Relaxed surfaces of NiPt4Te4 (P2/m)

Miller indices refer to the conventional cell with roughly a = 6.9 Å, b = 4.0 Å, c = 7.2 Å, beta = 108.6°. A slab's termination, or an adsorbate's site, needn't be the most stable one. Unless it was free, the lattice is the bulk crystal's, which may come from another functional.

A (001) slab (2 Ni, 8 Pt and 8 Te atoms), relaxed in RPBE with the first 7 atoms held:
18
Lattice="4.0543 0 0 0 7.0134 0 0 0 26.7026" pbc="T T F"
Pt 0 4.694 11.321
Pt 2.027 1.251 11.376
Te 0 2.388 12.639
Te 2.027 5.894 12.593
Ni 0 4.77 14.063
Te 0 0.139 15.487
Te 2.027 3.647 15.533
Ni 0 0.012 7.417
Te 2.027 5.892 8.397
Te 0 2.331 8.524
Pt 2.027 3.537 9.788
Pt 0 0.08 9.995
Pt 2.027 1.273 16.768
Pt 0 4.843 16.8
Pt 0 2.473 18.272
Pt 2.027 5.983 18.293
Te 0 0.141 19.515
Te 2.027 3.637 19.497

A (001) slab with H added as an adsorbate (1 H, 4 Ni, 16 Pt and 16 Te atoms), relaxed in RPBE with the first 26 atoms held:
37
Lattice="4.0543 7.0134 0 -4.0543 7.0134 0 0 0 26.7026" pbc="T T F"
Te 0 0.141 5.938
Te 0 7.154 5.938
Te -2.027 3.637 5.955
Te 2.027 3.637 5.955
Pt 0 2.473 7.18
Pt -2.027 5.983 7.159
Pt 2.027 5.983 7.159
Pt 0 9.487 7.18
Pt 0 4.843 8.652
Pt -2.027 8.287 8.685
Pt 2.027 8.287 8.685
Pt 0 11.856 8.652
Te -2.027 3.647 9.919
Te 2.027 3.647 9.919
Te 0 0.139 9.965
Te 0 7.153 9.965
Ni 0 4.77 11.389
Ni 0 11.784 11.389
Te 0 2.388 12.813
Te 0 9.402 12.813
Te -2.027 5.894 12.859
Te 2.027 5.894 12.859
Pt 0 4.694 14.131
Pt -2.027 8.265 14.077
Pt 2.027 8.265 14.077
Pt 0 11.708 14.131
Pt 0.038 0.078 15.582
Pt -2.027 3.579 15.627
Pt -0.038 7.091 15.582
Pt -2.027 10.48 15.615
Te 2.027 5.861 16.71
Te -0.042 2.413 16.939
Te -2.027 5.921 16.924
Te 0.042 9.426 16.939
Ni 0.801 7.409 18.178
Ni 3.253 7.409 18.178
H 2.027 7.597 19.235

A (001) slab with H added as an adsorbate (1 H, 4 Ni, 16 Pt and 16 Te atoms), relaxed in RPBE with the first 26 atoms held:
37
Lattice="4.0543 7.0134 0 -4.0543 7.0134 0 0 0 26.7026" pbc="T T F"
Te 0 0.141 5.938
Te 0 7.154 5.938
Te -2.027 3.637 5.955
Te 2.027 3.637 5.955
Pt 0 2.473 7.18
Pt -2.027 5.983 7.159
Pt 2.027 5.983 7.159
Pt 0 9.487 7.18
Pt 0 4.843 8.652
Pt -2.027 8.287 8.685
Pt 2.027 8.287 8.685
Pt 0 11.856 8.652
Te -2.027 3.647 9.919
Te 2.027 3.647 9.919
Te 0 0.139 9.965
Te 0 7.153 9.965
Ni 0 4.77 11.389
Ni 0 11.784 11.389
Te 0 2.388 12.813
Te 0 9.402 12.813
Te -2.027 5.894 12.859
Te 2.027 5.894 12.859
Pt 0 4.694 14.131
Pt -2.027 8.265 14.077
Pt 2.027 8.265 14.077
Pt 0 11.708 14.131
Pt 0 0.067 15.498
Pt 0 7.097 15.462
Pt -2.032 3.527 15.658
Pt 2.032 3.527 15.658
Te 0 2.339 16.916
Te 0 9.346 16.932
Te -2.035 5.885 17.006
Te 2.035 5.885 17.006
Ni 0 6.997 18.01
Ni 0 14.005 18.069
H 0 13.768 19.534

A (001) slab (4 Ni, 16 Pt and 16 Te atoms), relaxed in RPBE with the first 26 atoms held:
36
Lattice="4.0543 7.0134 0 -4.0543 7.0134 0 0 0 26.7026" pbc="T T F"
Te 0 0.141 5.938
Te 0 7.154 5.938
Te -2.027 3.637 5.955
Te 2.027 3.637 5.955
Pt 0 2.473 7.18
Pt -2.027 5.983 7.159
Pt 2.027 5.983 7.159
Pt 0 9.487 7.18
Pt 0 4.843 8.652
Pt -2.027 8.287 8.685
Pt 2.027 8.287 8.685
Pt 0 11.856 8.652
Te -2.027 3.647 9.919
Te 2.027 3.647 9.919
Te 0 0.139 9.965
Te 0 7.153 9.965
Ni 0 4.77 11.389
Ni 0 11.784 11.389
Te 0 2.388 12.813
Te 0 9.402 12.813
Te -2.027 5.894 12.859
Te 2.027 5.894 12.859
Pt 0 4.694 14.131
Pt -2.027 8.265 14.077
Pt 2.027 8.265 14.077
Pt 0 11.708 14.131
Pt 0.024 0.071 15.555
Pt -2.027 3.578 15.621
Pt -0.024 7.085 15.555
Pt -2.027 10.491 15.626
Te 2.027 5.865 16.822
Te -0.059 2.399 16.944
Te -2.027 5.937 16.876
Te 0.059 9.412 16.944
Ni 0.804 7.442 18.218
Ni 3.25 7.442 18.218
